Relaxed structures from a DFT study of interstitial B in Ta2O5 (C2/c)

They can include metastable forms and reference structures, such as a clean host or a free molecule. Learned potentials proposed many of the starting structures, and made any amorphous part.

A periodic cell (BO120Ta48, charge +3), relaxed in r2SCAN:
169
Lattice="-12.8228 0 -0.0563 -3.7247 7.3006 -10.7666 -3.7247 -7.3006 -10.7666" pbc="T T T"
O -17.813 -0.346 -20.893
O -7.795 0.498 -20.196
O -10.581 -0.359 -19.56
O -13.079 0.267 -19.011
O -15.963 -0.26 -18.706
O -12.072 -2.091 -18.193
O -18.482 0.35 -18.212
Ta -10.208 -1.244 -17.642
Ta -16.655 1.247 -17.608
O -8.455 -0.5 -17.525
Ta -13.117 1.254 -17.463
O -14.871 1.962 -17.533
Ta -6.678 -1.204 -17.421
O -17.658 -2.079 -16.889
O -17.666 2.793 -16.886
O -11.213 0.343 -16.828
O -13.756 -0.26 -16.351
O -7.345 -2.702 -16.304
O -7.346 2.164 -16.325
O -10.229 -2.173 -16.056
O -16.649 0.282 -16.042
O -10.24 2.732 -15.976
O -12.741 -2.772 -15.504
O -6.328 -0.347 -15.478
O -12.715 2.071 -15.472
Ta -17.316 -1.241 -14.951
Ta -10.891 1.133 -15.029
Ta -10.895 -3.66 -14.917
O -15.538 -1.941 -14.861
Ta -17.313 3.644 -14.946
O -9.129 -4.368 -14.83
Ta -13.771 -1.226 -14.793
O -9.12 0.496 -14.849
Ta -7.314 1.211 -14.759
O -15.533 2.926 -14.826
Ta -7.341 -3.684 -14.746
Ta -13.757 3.604 -14.732
O -11.922 -0.33 -14.197
O -5.506 2.084 -14.155
O -11.848 4.434 -14.155
O -5.521 -2.779 -14.148
O -14.422 -4.588 -13.651
O -8.038 -2.159 -13.616
O -14.427 0.258 -13.645
O -8.005 2.702 -13.633
O -14.37 5.115 -13.614
O -17.313 -5.148 -13.377
O -10.825 -2.64 -13.355
O -17.328 -0.281 -13.368
O -17.335 4.605 -13.372
O -10.615 1.877 -13.054
O -7.007 -4.516 -12.788
O -13.394 -2.08 -12.801
O -7.015 0.336 -12.796
O -13.318 2.726 -12.822
O -7.03 5.226 -12.812
Ta -11.571 -6.068 -12.225
Ta -5.148 -3.67 -12.226
O -16.211 -2.927 -12.169
Ta -11.676 -1.261 -12.245
Ta -5.158 1.21 -12.214
O -16.21 1.939 -12.171
Ta -11.616 3.733 -12.187
Ta -5.154 6.13 -12.219
Ta -8.025 -6.069 -12.057
O -9.798 -5.362 -12.141
Ta -14.453 -3.673 -12.054
O -9.796 -0.193 -12.145
Ta -14.44 1.213 -12.069
B -9.799 1.224 -12.142
Ta -7.978 3.735 -12.095
O -9.799 4.327 -12.14
Ta -14.439 6.127 -12.065
Ta -7.927 -1.255 -12.039
O -12.59 -4.516 -11.494
O -6.205 -2.079 -11.479
O -12.579 0.338 -11.485
O -6.28 2.725 -11.461
O -12.567 5.227 -11.472
O -8.986 1.874 -11.224
O -15.108 -5.15 -10.963
O -15.091 -0.281 -10.972
O -15.085 4.604 -10.968
O -8.77 -2.639 -10.93
O -8.678 7.019 -10.937
O -11.558 -2.159 -10.666
O -5.227 5.114 -10.671
O -11.583 -7.022 -10.65
O -5.175 -4.589 -10.632
O -5.169 0.26 -10.636
O -11.594 2.706 -10.646
O -7.684 -5.192 -10.11
O -14.077 -2.78 -10.135
O -7.676 -0.329 -10.088
O -14.092 2.083 -10.13
O -7.749 4.434 -10.127
Ta -5.838 3.605 -9.551
Ta -5.848 -6.094 -9.517
O -10.469 -4.369 -9.452
Ta -12.257 -3.685 -9.536
Ta -5.829 -1.227 -9.492
Ta -12.282 1.208 -9.526
O -4.063 2.925 -9.457
O -10.477 5.37 -9.45
Ta -12.248 6.095 -9.507
Ta -15.12 -6.108 -9.371
Ta -8.703 -3.659 -9.367
O -4.061 -1.941 -9.423
Ta -15.106 -1.24 -9.39
O -10.477 0.495 -9.431
Ta -15.106 3.644 -9.394
Ta -8.702 6.055 -9.368
Ta -8.706 1.137 -9.255
O -13.264 -5.216 -8.805
O -6.857 -2.773 -8.779
O -13.27 -0.347 -8.805
O -6.883 2.072 -8.812
O -13.264 4.532 -8.808
O -9.358 2.732 -8.306
O -2.949 -4.59 -8.227
O -9.369 -2.175 -8.227
O -2.949 0.282 -8.242
O -2.959 5.138 -8.23
O -12.254 -2.701 -7.98
O -12.253 2.163 -7.96
O -5.839 4.569 -7.974
O -5.858 -5.146 -7.932
O -5.842 -0.26 -7.932
O -8.383 0.343 -7.455
O -14.754 2.793 -7.453
O -8.351 -4.519 -7.413
O -14.763 -2.079 -7.45
Ta -12.919 -1.202 -6.863
Ta -12.916 3.68 -6.86
Ta -6.508 -3.634 -6.826
O -11.143 -0.5 -6.757
Ta -6.481 1.252 -6.821
O -11.132 4.376 -6.773
Ta -2.956 -3.618 -6.658
O -4.74 -2.925 -6.745
Ta -2.942 1.248 -6.675
O -4.726 1.961 -6.75
Ta -9.365 3.667 -6.688
Ta -9.389 -1.243 -6.641
O -7.525 -2.091 -6.09
O -13.939 0.349 -6.129
O -7.521 2.782 -6.102
O -3.635 -0.26 -5.577
O -10.015 2.155 -5.584
O -10.031 -2.732 -5.542
O -12.915 -2.163 -5.287
O -6.518 0.267 -5.271
O -12.923 2.711 -5.29
O -2.609 -2.769 -4.71
O -9.018 -0.359 -4.723
O -2.609 2.085 -4.712
Ta -13.577 1.195 -4.2
O -5.396 -1.93 -4.066
Ta -7.172 -1.246 -4.147
O -11.803 0.499 -4.087
Ta -3.625 -1.205 -4.01
Ta -10.025 1.207 -3.999
O -1.784 -0.346 -3.389
O -8.189 2.109 -3.407
O -4.289 0.278 -2.867
O -7.194 -0.281 -2.58
O -9.692 0.353 -2.047
O -12.484 -0.479 -1.402
O -2.455 0.353 -0.703

A periodic cell (BO120Ta48, charge -1), relaxed in r2SCAN:
169
Lattice="-12.8228 0 -0.0563 -3.7247 7.3006 -10.7666 -3.7247 -7.3006 -10.7666" pbc="T T T"
O -17.654 -0.343 -20.956
O -8.08 0.081 -20.197
B -7.082 -0.687 -19.603
O -10.672 -0.334 -19.521
O -13.137 0.258 -18.996
O -15.924 -0.235 -18.708
O -12.109 -2.105 -18.179
O -18.308 0.477 -17.991
Ta -10.242 -1.19 -17.618
Ta -16.538 1.288 -17.534
O -14.774 2.026 -17.479
Ta -6.673 -1.014 -17.38
O -8.515 -0.453 -17.39
Ta -13.059 1.2 -17.416
O -17.652 -2.031 -16.915
O -17.627 2.814 -16.858
O -11.252 0.343 -16.839
O -7.33 -2.667 -16.368
O -13.753 -0.288 -16.291
O -7.343 2.173 -16.263
O -10.278 -2.182 -16.043
O -16.55 0.296 -15.976
O -10.23 2.68 -16.024
O -12.769 -2.811 -15.495
O -6.318 -0.299 -15.456
O -12.735 2.089 -15.465
O -9.116 -4.361 -14.861
Ta -10.894 -3.675 -14.932
Ta -17.302 -1.229 -14.949
Ta -10.917 1.183 -14.888
Ta -17.318 3.642 -14.929
Ta -7.347 -3.615 -14.8
O -15.551 -1.978 -14.841
O -9.133 0.49 -14.783
O -15.543 2.937 -14.829
Ta -13.768 -1.29 -14.726
Ta -7.373 1.22 -14.687
Ta -13.763 3.64 -14.735
O -5.511 -2.774 -14.165
O -11.937 -0.365 -14.164
O -11.907 4.505 -14.169
O -5.506 2.102 -14.119
O -14.444 -4.638 -13.607
O -8.021 -2.154 -13.633
O -14.451 0.242 -13.64
O -8.024 2.724 -13.597
O -14.399 5.136 -13.616
O -17.327 -5.131 -13.396
O -17.334 -0.284 -13.363
O -17.319 4.626 -13.37
O -10.913 -2.727 -13.346
O -10.905 2.151 -13.325
O -7.018 -4.521 -12.799
O -13.438 -2.139 -12.789
O -7.019 0.345 -12.769
O -13.419 2.761 -12.801
O -7.017 5.227 -12.791
Ta -11.571 -6.074 -12.231
O -9.807 -5.332 -12.17
Ta -5.189 -3.636 -12.219
Ta -11.629 -1.259 -12.226
Ta -5.166 1.226 -12.196
O -16.213 1.928 -12.158
Ta -11.578 3.666 -12.214
Ta -5.16 6.125 -12.206
Ta -8.041 -6.055 -12.079
O -16.229 -2.96 -12.136
O -9.833 -0.535 -12.132
Ta -14.435 1.21 -12.085
O -9.802 4.376 -12.13
Ta -14.498 -3.768 -11.972
Ta -8.056 -1.208 -12.047
Ta -8.024 3.695 -12.025
Ta -14.41 6.121 -12.034
O -12.6 -4.558 -11.452
O -6.192 -2.098 -11.465
O -12.609 0.328 -11.481
O -6.196 2.766 -11.459
O -12.568 5.194 -11.489
O -15.11 -0.282 -10.951
O -15.099 4.592 -10.964
O -15.147 -5.222 -10.89
O -8.693 -2.717 -10.925
O -8.705 2.164 -10.928
O -8.706 7.037 -10.944
O -11.484 -7.036 -10.665
O -5.165 -4.631 -10.651
O -11.586 2.683 -10.651
O -5.187 5.102 -10.671
O -11.595 -2.185 -10.636
O -5.172 0.259 -10.626
O -7.717 -5.234 -10.096
O -14.108 -2.808 -10.094
O -7.688 -0.354 -10.102
O -14.107 2.079 -10.135
O -7.685 4.521 -10.1
Ta -5.907 -6.08 -9.552
Ta -12.253 -3.694 -9.521
Ta -5.847 -1.246 -9.52
Ta -12.242 1.179 -9.545
Ta -5.843 3.619 -9.526
O -10.471 5.33 -9.46
Ta -12.229 6.111 -9.521
O -10.473 -4.383 -9.44
O -4.067 -1.947 -9.412
Ta -15.112 -1.245 -9.381
O -10.476 0.475 -9.438
Ta -8.7 1.195 -9.365
O -4.069 2.915 -9.438
Ta -15.097 3.59 -9.417
Ta -8.712 6.077 -9.369
Ta -8.706 -3.67 -9.343
Ta -15.052 -6.169 -9.192
O -13.217 -5.239 -8.757
O -6.856 -2.791 -8.781
O -13.269 -0.359 -8.807
O -6.865 2.083 -8.782
O -13.333 4.564 -8.796
O -3.162 5.282 -8.454
O -3.027 -4.657 -8.15
O -9.373 -2.175 -8.232
O -2.945 0.28 -8.22
O -9.381 2.683 -8.244
O -5.821 -5.146 -7.957
O -12.255 -2.711 -7.954
O -5.852 -0.276 -7.953
O -12.308 2.178 -7.996
O -5.845 4.621 -7.971
O -14.831 2.857 -7.46
O -8.328 -4.543 -7.417
O -14.768 -2.088 -7.435
O -8.355 0.335 -7.415
Ta -12.926 -1.202 -6.857
Ta -12.952 3.707 -6.877
Ta -6.507 -3.659 -6.827
O -11.147 -0.497 -6.766
Ta -6.526 1.224 -6.832
O -4.749 1.938 -6.757
O -11.165 4.37 -6.784
O -4.738 -2.928 -6.73
Ta -9.371 -1.204 -6.66
Ta -9.384 3.668 -6.683
Ta -2.965 -3.63 -6.625
Ta -2.973 1.248 -6.65
O -7.528 -2.103 -6.093
O -13.945 0.364 -6.143
O -7.544 2.762 -6.105
O -10.053 2.158 -5.558
O -10.039 -2.699 -5.543
O -3.627 -0.26 -5.543
O -12.93 -2.136 -5.27
O -6.51 0.258 -5.266
O -12.953 2.72 -5.315
O -2.614 -2.774 -4.684
O -9.018 -0.352 -4.728
O -2.619 2.105 -4.728
Ta -13.594 1.206 -4.199
O -5.402 -1.947 -4.064
Ta -7.183 -1.247 -4.147
O -11.824 0.498 -4.093
Ta -3.634 -1.227 -3.967
Ta -10.039 1.204 -3.984
O -1.794 -0.333 -3.39
O -8.198 2.078 -3.417
O -4.324 0.276 -2.877
O -7.171 -0.278 -2.584
O -9.668 0.338 -2.052
O -12.475 -0.49 -1.376
O -2.498 0.35 -0.734

A periodic cell (BO120Ta48, atomic moments summing to 0.8 μB), relaxed in r2SCAN:
169
Lattice="-12.8228 0 -0.0563 -3.7247 7.3006 -10.7666 -3.7247 -7.3006 -10.7666" pbc="T T T"
O -17.749 -0.363 -20.925
O -7.981 0.134 -20.309
B -7.141 -0.685 -19.577
O -10.626 -0.343 -19.541
O -13.107 0.26 -19.006
O -15.931 -0.226 -18.718
O -12.099 -2.1 -18.183
O -18.297 0.481 -17.987
Ta -10.24 -1.209 -17.605
Ta -16.527 1.289 -17.523
O -14.761 2.022 -17.49
Ta -6.644 -1.009 -17.372
O -8.501 -0.467 -17.425
Ta -13.046 1.197 -17.42
O -17.655 -2.03 -16.923
O -17.621 2.814 -16.865
O -11.24 0.339 -16.844
O -7.322 -2.661 -16.37
O -13.746 -0.292 -16.304
O -7.338 2.169 -16.271
O -10.26 -2.184 -16.034
O -16.541 0.293 -15.973
O -10.223 2.68 -16.029
O -12.757 -2.809 -15.499
O -6.315 -0.303 -15.462
O -12.725 2.082 -15.475
O -9.113 -4.362 -14.858
Ta -10.896 -3.686 -14.926
Ta -17.295 -1.234 -14.943
Ta -10.908 1.184 -14.888
Ta -17.311 3.639 -14.934
Ta -7.344 -3.616 -14.805
O -15.544 -1.982 -14.846
O -9.126 0.487 -14.792
O -15.54 2.929 -14.842
Ta -13.763 -1.288 -14.736
Ta -7.37 1.225 -14.687
Ta -13.758 3.631 -14.75
O -5.507 -2.779 -14.164
O -11.93 -0.365 -14.167
O -11.912 4.506 -14.173
O -5.506 2.098 -14.126
O -14.446 0.242 -13.653
O -14.442 -4.636 -13.613
O -8.015 -2.155 -13.637
O -8.029 2.724 -13.605
O -14.407 5.128 -13.635
O -17.328 -5.137 -13.4
O -17.33 -0.285 -13.366
O -17.324 4.616 -13.373
O -10.91 -2.73 -13.346
O -10.9 2.155 -13.329
O -7.018 -4.523 -12.8
O -13.431 -2.134 -12.794
O -7.015 0.343 -12.775
O -13.417 2.76 -12.809
O -7.018 5.224 -12.798
Ta -11.578 -6.073 -12.236
O -9.811 -5.346 -12.159
Ta -5.184 -3.644 -12.221
Ta -11.617 -1.248 -12.234
Ta -5.166 1.229 -12.198
O -16.211 1.927 -12.169
Ta -11.582 3.668 -12.219
Ta -5.166 6.116 -12.212
Ta -8.039 -6.062 -12.094
O -16.229 -2.961 -12.146
Ta -8.045 -1.21 -12.052
O -9.823 -0.533 -12.137
Ta -14.436 1.208 -12.096
O -9.806 4.377 -12.129
Ta -14.417 6.108 -12.06
Ta -14.486 -3.745 -11.99
Ta -8.029 3.692 -12.03
O -12.593 -4.545 -11.462
O -6.189 -2.108 -11.466
O -12.604 0.33 -11.487
O -6.195 2.768 -11.463
O -12.582 5.199 -11.485
O -15.108 -0.283 -10.963
O -15.106 4.577 -10.982
O -15.121 -5.202 -10.888
O -8.69 -2.721 -10.93
O -8.702 2.161 -10.934
O -8.707 7.038 -10.942
O -11.545 -7.034 -10.66
O -5.143 -4.649 -10.652
O -11.592 2.686 -10.656
O -5.192 5.108 -10.667
O -11.584 -2.176 -10.641
O -5.171 0.258 -10.631
O -7.694 -5.233 -10.099
O -14.099 -2.798 -10.103
O -7.686 -0.357 -10.107
O -14.112 2.076 -10.144
O -7.688 4.518 -10.102
Ta -5.931 -6.074 -9.557
Ta -12.238 1.176 -9.552
Ta -12.241 -3.676 -9.534
Ta -5.841 -1.246 -9.522
Ta -5.845 3.616 -9.527
O -10.482 5.345 -9.456
Ta -12.244 6.107 -9.522
O -10.468 -4.385 -9.441
O -4.064 -1.949 -9.418
Ta -15.11 -1.242 -9.391
O -10.475 0.477 -9.44
Ta -8.694 1.194 -9.37
O -4.07 2.911 -9.441
Ta -15.097 3.579 -9.434
Ta -8.713 6.072 -9.372
Ta -8.706 -3.656 -9.342
Ta -15.027 -6.126 -9.196
O -13.229 -5.225 -8.76
O -6.851 -2.795 -8.783
O -13.268 -0.357 -8.812
O -6.864 2.079 -8.786
O -13.352 4.571 -8.8
O -3.2 5.3 -8.485
O -3.039 -4.668 -8.157
O -9.369 -2.173 -8.238
O -2.944 0.279 -8.226
O -9.376 2.686 -8.249
O -5.815 -5.158 -7.965
O -12.252 -2.709 -7.961
O -5.849 -0.279 -7.954
O -12.311 2.182 -8.005
O -5.847 4.608 -7.967
O -14.835 2.861 -7.468
O -8.317 -4.543 -7.422
O -14.768 -2.099 -7.443
O -8.355 0.335 -7.418
Ta -12.925 -1.201 -6.86
Ta -12.95 3.698 -6.88
Ta -6.512 -3.655 -6.827
O -11.146 -0.497 -6.772
Ta -6.524 1.222 -6.834
O -4.749 1.938 -6.758
O -11.164 4.367 -6.791
O -4.733 -2.932 -6.737
Ta -9.372 -1.199 -6.661
Ta -2.973 1.247 -6.658
Ta -9.382 3.665 -6.687
Ta -2.967 -3.623 -6.619
O -7.524 -2.106 -6.097
O -13.946 0.363 -6.149
O -7.54 2.762 -6.105
O -10.034 -2.704 -5.554
O -3.628 -0.264 -5.551
O -10.052 2.16 -5.562
O -12.931 -2.137 -5.274
O -6.512 0.258 -5.266
O -12.956 2.72 -5.318
O -2.615 -2.78 -4.7
O -9.02 -0.353 -4.732
O -2.621 2.103 -4.731
Ta -13.599 1.2 -4.203
O -5.404 -1.95 -4.069
Ta -7.183 -1.245 -4.147
O -11.827 0.497 -4.105
Ta -3.635 -1.23 -3.977
Ta -10.047 1.202 -3.99
O -1.798 -0.339 -3.398
O -8.2 2.073 -3.414
O -4.33 0.274 -2.889
O -7.175 -0.282 -2.579
O -9.679 0.334 -2.054
O -12.477 -0.503 -1.409
O -2.501 0.346 -0.745

A periodic cell (BO50Ta20, charge +3), relaxed in HSE06:
71
Lattice="6.4114 -7.3006 0.0282 -7.7548 -2.4335 5.341 -5.068 -7.3006 -5.3974" pbc="T T T"
Ta -0.752 -13.497 -4.261
O -5.391 -6.797 -4.106
Ta -3.601 -11.017 -3.972
Ta -3.587 -6.096 -4.012
O -1.785 -14.948 -3.425
O -1.715 -10.166 -3.373
O 2.156 -11.929 -2.836
O -4.239 -9.503 -2.828
O -7.113 -9.947 -2.63
O -0.799 -7.589 -2.577
O -0.476 -12.733 -2.268
O -3.164 -11.886 -2.074
O 3.109 -9.403 -2.053
O -3.282 -6.983 -2.054
Ta -7.951 -8.583 -1.507
O -6.045 -12.676 -1.38
Ta -1.445 -10.906 -1.419
O 0.35 -10.303 -1.361
O -6.061 -7.503 -1.402
B -6.064 -6.082 -1.39
Ta -1.462 -6.107 -1.447
O 0.316 -5.396 -1.352
Ta -4.267 -13.394 -1.312
Ta 2.176 -10.889 -1.314
Ta -4.213 -8.54 -1.289
Ta 2.059 -6.105 -1.254
O -2.433 -14.276 -0.704
O -8.852 -11.837 -0.74
O -2.456 -9.39 -0.705
O -2.552 -4.587 -0.684
O 4 -6.973 -0.641
O -5.249 -5.441 -0.472
O -4.924 -14.879 -0.199
O -5.021 -9.931 -0.193
O 1.466 -7.613 -0.168
O 1.489 -2.745 -0.144
O -7.877 -14.317 0.13
O -1.469 -11.905 0.116
O -7.842 -9.479 0.063
O -1.457 -7.053 0.116
O -1.506 -2.218 0.057
O -3.95 -12.492 0.626
O -10.342 -10.102 0.603
O -4.015 -2.873 0.635
O -3.938 -7.634 0.661
O 2.484 -5.247 0.689
Ta -8.521 -10.993 1.213
Ta -8.544 -6.12 1.196
Ta -2.109 -3.68 1.229
O -6.734 -11.642 1.282
O -0.346 -9.226 1.331
Ta -2.114 -8.508 1.29
O -6.738 -6.782 1.325
O -0.324 -4.354 1.326
Ta -4.97 -10.949 1.352
Ta 1.427 -8.563 1.397
Ta -4.963 -6.164 1.51
O -9.535 -7.659 1.942
O -3.127 -10.077 1.982
O -3.138 -5.216 1.979
O -5.618 -9.487 2.534
O 0.795 -7.07 2.538
O -5.607 -4.583 2.471
O -8.535 -5.16 2.766
O -2.124 -7.57 2.85
O -4.656 -6.975 3.29
O -4.592 -2.102 3.339
Ta -2.733 -10.978 3.872
O -0.985 -10.277 4.027
Ta -2.734 -6.057 3.953
Ta -5.634 -3.702 4.099

A periodic cell (BO50Ta20, net moment 1 μB), relaxed in HSE06:
71
Lattice="6.4114 -7.3006 0.0282 -7.7548 -2.4335 5.341 -5.068 -7.3006 -5.3974" pbc="T T T"
Ta -0.836 -13.386 -4.152
O -5.564 -7.145 -4.148
Ta -3.619 -11.026 -3.969
Ta -3.538 -6.133 -3.749
O -1.819 -14.934 -3.374
O -1.862 -10.034 -3.364
B -4.724 -7.982 -3.416
O -4.525 -9.299 -3.089
O 2.032 -11.99 -2.736
O -0.797 -12.432 -2.6
O -7.184 -9.96 -2.619
O -0.724 -7.516 -2.554
O -3.326 -11.786 -2.045
O 3.12 -9.406 -2.027
O -3.073 -6.828 -1.812
Ta -1.515 -10.94 -1.456
Ta -7.844 -8.511 -1.465
O 0.303 -10.271 -1.379
O -6.079 -12.709 -1.34
O -6.109 -7.783 -1.29
Ta 2.166 -6.117 -1.31
Ta -1.325 -6.009 -1.338
O 0.45 -5.31 -1.327
Ta -4.349 -13.506 -1.181
Ta 2.082 -10.892 -1.243
Ta -4.247 -8.312 -1.226
O -2.452 -14.264 -0.683
O -8.841 -11.864 -0.705
O -2.44 -9.343 -0.735
O 3.947 -6.971 -0.703
O -2.42 -4.499 -0.679
O -4.917 -9.968 -0.229
O -4.963 -14.934 -0.089
O 1.467 -7.575 -0.139
O -4.939 -5.098 -0.115
O 1.478 -2.726 -0.108
O -7.825 -14.403 0.093
O -1.477 -11.898 0.103
O -7.855 -9.48 0.093
O -1.465 -2.178 0.09
O -1.34 -7.008 0.192
O -3.953 -12.514 0.646
O -10.295 -10.103 0.607
O -3.925 -7.583 0.658
O 2.452 -5.237 0.689
O -3.962 -2.77 0.652
Ta -8.5 -10.939 1.246
Ta -2.085 -8.529 1.24
Ta -8.507 -6.112 1.2
Ta -2.123 -3.665 1.236
O -6.725 -11.642 1.28
Ta -4.946 -10.936 1.309
O -0.328 -9.239 1.338
O -6.733 -6.769 1.315
O -0.348 -4.358 1.333
Ta 1.442 -8.515 1.44
Ta -4.971 -6.045 1.445
O -3.121 -10.07 1.962
O -9.494 -7.642 1.993
O -3.105 -5.198 2.023
O -5.627 -9.466 2.462
O 0.77 -7.06 2.582
O -5.606 -4.604 2.571
O -2.112 -7.573 2.796
O -8.533 -5.129 2.75
O -4.593 -6.979 3.344
O -4.623 -2.107 3.343
Ta -2.785 -10.961 3.897
Ta -2.779 -6.076 3.938
O -0.998 -10.289 4.024
Ta -5.617 -3.616 4.142

A periodic cell (BO50Ta20, charge -1), relaxed in HSE06:
71
Lattice="6.4114 -7.3006 0.0282 -7.7548 -2.4335 5.341 -5.068 -7.3006 -5.3974" pbc="T T T"
Ta -0.82 -13.393 -4.148
Ta -3.613 -11.017 -3.954
O -5.675 -7.198 -4.029
Ta -3.566 -6.186 -3.747
O -1.869 -14.924 -3.365
O -1.852 -10.034 -3.368
B -4.665 -7.981 -3.444
O -4.5 -9.317 -3.059
O 2.04 -11.976 -2.73
O -0.799 -12.419 -2.597
O -7.175 -9.944 -2.637
O -0.707 -7.519 -2.561
O -3.331 -11.794 -2.039
O 3.126 -9.391 -2.023
O -3.07 -6.833 -1.826
Ta -1.513 -10.944 -1.457
Ta -7.835 -8.5 -1.479
O 0.299 -10.266 -1.374
Ta -1.331 -6.009 -1.365
O -6.08 -12.709 -1.336
Ta 2.081 -10.897 -1.256
O -6.12 -7.759 -1.262
Ta 2.16 -6.113 -1.293
O 0.446 -5.304 -1.336
Ta -4.361 -13.531 -1.17
Ta -4.271 -8.314 -1.244
O -2.462 -14.272 -0.676
O -8.832 -11.869 -0.72
O -2.437 -9.342 -0.737
O 3.95 -6.967 -0.698
O -2.422 -4.5 -0.685
O -4.917 -9.968 -0.22
O -4.991 -14.954 -0.093
O 1.46 -7.574 -0.138
O -4.944 -5.087 -0.11
O 1.477 -2.713 -0.098
O -7.833 -14.397 0.087
O -1.482 -11.907 0.1
O -7.803 -9.489 0.071
O -1.461 -2.183 0.078
O -1.34 -7.005 0.174
O -10.198 -10.093 0.562
O -3.956 -12.522 0.653
O -3.926 -7.569 0.652
O 2.433 -5.233 0.689
O -3.959 -2.763 0.657
Ta -8.488 -10.93 1.229
Ta -2.091 -8.522 1.218
Ta -8.517 -6.123 1.206
Ta -2.121 -3.665 1.226
O -6.71 -11.653 1.271
Ta -4.945 -10.938 1.315
O -0.339 -9.236 1.339
O -6.733 -6.761 1.319
O -0.349 -4.35 1.331
Ta 1.443 -8.519 1.444
Ta -4.972 -6.04 1.448
O -3.112 -10.063 1.961
O -9.475 -7.654 1.985
O -3.1 -5.193 2.017
O -5.621 -9.467 2.478
O 0.738 -7.068 2.59
O -5.6 -4.602 2.579
O -8.528 -5.12 2.748
O -2.117 -7.569 2.782
O -4.596 -6.979 3.343
O -4.623 -2.108 3.334
Ta -2.786 -10.953 3.892
Ta -2.779 -6.081 3.933
O -0.999 -10.277 4.045
Ta -5.615 -3.61 4.158

A periodic cell (BO50Ta20, charge +1), relaxed in HSE06:
71
Lattice="6.4114 -7.3006 0.0282 -7.7548 -2.4335 5.341 -5.068 -7.3006 -5.3974" pbc="T T T"
O 1.082 -13.687 -4.064
Ta -0.894 -13.468 -4.095
Ta -3.672 -10.96 -3.955
Ta -3.205 -6.307 -3.692
O -1.769 -14.977 -3.36
O -1.795 -10.106 -3.387
O 1.936 -11.779 -3.062
O -4.294 -9.467 -2.871
O -0.914 -7.574 -2.656
O -0.861 -12.454 -2.558
O -7.223 -10.017 -2.63
O -3.341 -11.854 -2.03
O 3.144 -9.427 -1.975
O -3.422 -6.997 -1.798
Ta -1.455 -10.921 -1.473
Ta -1.552 -6.049 -1.533
O -6.066 -12.72 -1.393
O 0.324 -10.243 -1.372
Ta -7.898 -8.564 -1.443
O -6.131 -7.854 -1.405
Ta 2.085 -10.957 -1.318
O 0.343 -5.425 -1.349
Ta -4.264 -13.387 -1.226
Ta -4.392 -8.599 -1.236
Ta 2.067 -6.046 -1.249
O -2.509 -4.49 -0.77
O -2.506 -14.313 -0.671
O -8.855 -11.884 -0.719
O -2.501 -9.436 -0.691
O 4.014 -6.9 -0.631
O -4.932 -5.153 -0.205
O -5.026 -10.037 -0.125
O 1.492 -7.534 -0.055
O 1.451 -2.737 -0.143
O -5.15 -14.75 0.098
O -1.404 -11.896 0.075
O -7.852 -9.538 0.094
O -1.477 -7.059 0.136
O -1.466 -2.117 0.127
O -7.561 -14.198 0.273
O -10.332 -10.149 0.577
O -3.999 -2.796 0.601
O -3.896 -12.466 0.666
O -4.001 -7.691 0.693
O 2.547 -5.171 0.694
B -6.355 -14.676 0.889
Ta -8.455 -11.073 1.195
Ta -2.092 -8.463 1.178
Ta -8.434 -6.002 1.224
Ta -2.127 -3.612 1.175
O -0.348 -9.271 1.305
O -6.703 -6.794 1.284
O -0.362 -4.347 1.298
O -6.696 -11.692 1.357
Ta 1.391 -8.58 1.436
Ta -4.943 -6.114 1.375
Ta -4.912 -10.958 1.469
O -9.426 -7.53 1.863
O -3.142 -10.069 2.022
O -3.092 -5.221 2.007
O -5.623 -4.62 2.49
O -5.648 -9.505 2.572
O 0.786 -7.125 2.654
O -2.115 -7.603 2.839
O -8.477 -5.069 2.801
O -4.624 -2.145 3.336
O -4.597 -6.954 3.364
Ta -2.759 -6.075 3.826
Ta -2.754 -10.877 3.909
O -0.976 -10.242 4.053
Ta -5.641 -3.7 4.064

A periodic cell (BO50Ta20, charge +2, net moment 1 μB), relaxed in HSE06:
71
Lattice="6.4114 -7.3006 0.0282 -7.7548 -2.4335 5.341 -5.068 -7.3006 -5.3974" pbc="T T T"
Ta -0.744 -13.494 -4.282
O -5.389 -6.803 -4.094
Ta -3.598 -11.016 -3.972
Ta -3.585 -6.093 -4.002
O -1.786 -14.947 -3.419
O -1.719 -10.158 -3.377
O 2.149 -11.92 -2.842
O -4.237 -9.501 -2.822
O -7.097 -9.932 -2.623
O -0.791 -7.588 -2.573
O -0.498 -12.737 -2.278
O -3.174 -11.885 -2.074
O 3.095 -9.416 -2.05
O -3.283 -6.985 -2.048
Ta -7.954 -8.58 -1.511
Ta -1.455 -6.104 -1.45
O -6.051 -12.69 -1.373
Ta -1.447 -10.913 -1.423
O 0.347 -10.298 -1.364
O -6.07 -7.507 -1.412
B -6.083 -6.091 -1.407
O 0.316 -5.38 -1.362
Ta -4.287 -13.393 -1.312
Ta 2.162 -10.914 -1.295
Ta -4.215 -8.54 -1.278
Ta 2.075 -6.061 -1.284
O -2.448 -14.274 -0.712
O -8.851 -11.831 -0.725
O -2.457 -9.391 -0.718
O -2.553 -4.598 -0.673
O 4.006 -6.977 -0.641
O -5.266 -5.439 -0.518
O -4.925 -14.89 -0.199
O -5.031 -9.93 -0.192
O 1.484 -7.587 -0.169
O 1.484 -2.738 -0.134
O -1.489 -11.88 0.118
O -7.849 -9.47 0.065
O -1.441 -7.057 0.11
O -1.506 -2.223 0.053
O -7.861 -14.311 0.157
O -3.976 -12.485 0.616
O -10.342 -10.1 0.615
O -4.01 -2.866 0.641
O -3.906 -7.651 0.652
O 2.484 -5.243 0.697
Ta -8.527 -10.986 1.211
Ta -8.528 -6.14 1.18
Ta -2.108 -3.692 1.25
O -6.74 -11.631 1.279
O -0.333 -9.225 1.316
Ta -2.106 -8.51 1.291
O -6.8 -6.778 1.277
O -0.318 -4.349 1.33
Ta -4.972 -10.955 1.355
Ta 1.437 -8.545 1.384
Ta -4.958 -6.183 1.482
O -3.127 -10.078 1.975
O -9.553 -7.673 1.951
O -3.067 -5.197 2.027
O -5.611 -9.478 2.526
O 0.789 -7.067 2.534
O -5.608 -4.614 2.505
O -2.098 -7.579 2.848
O -8.538 -5.161 2.762
O -4.591 -2.104 3.336
O -4.583 -6.985 3.387
Ta -2.734 -11 3.863
Ta -2.768 -6.064 3.946
O -0.989 -10.279 4.024
Ta -5.64 -3.704 4.09
